Relaxed surfaces of SiO2 (P3221)

Miller indices refer to the conventional cell with roughly a = 4.9 Å, c = 5.4 Å. A slab's termination, or an adsorbate's site, needn't be the most stable one. Unless it was free, the lattice is the bulk crystal's, which may come from another functional.

A (01-11) slab (24 O and 12 Si atoms), relaxed in r2SCAN+rVV10 with the first 16 atoms held:
36
Lattice="4.8689 0 0 -2.4345 6.8331 0 0 0 26.2528" pbc="T T F"
Si -1.13 3.997 11.034
O 0.76 1.068 11.174
O 2.784 2.731 11.354
Si 2.259 6.614 11.467
O 0.35 3.664 11.58
O -1.675 5.328 11.761
Si 1.305 2.399 11.901
O 3.759 0.031 12.757
O 1.325 2.133 13.496
Si 1.305 6.599 14.352
O 3.194 3.67 14.492
O 0.35 5.334 14.672
Si 2.259 2.383 14.785
O -2.084 6.266 14.898
O 3.194 1.097 15.079
Si -1.13 5.001 15.219
O 0.365 2.774 7.177
O 0.894 5.3 7.912
O 2.704 1.063 8.02
Si 1.212 1.681 8.135
O 0.313 0.347 8.238
Si 0.323 3.883 8.43
Si 1.244 6.727 8.596
O 1.292 2.856 9.288
O -0.966 4.181 9.394
O 1.239 6.462 10.203
O 1.239 2.536 16.05
O -0.966 4.817 16.859
O 1.292 6.142 16.965
Si 1.244 2.271 17.657
Si 0.323 5.115 17.822
O 2.748 1.818 18.015
Si 3.646 0.484 18.118
O 0.27 1.102 18.233
O 0.894 3.698 18.341
O 0.365 6.224 19.076
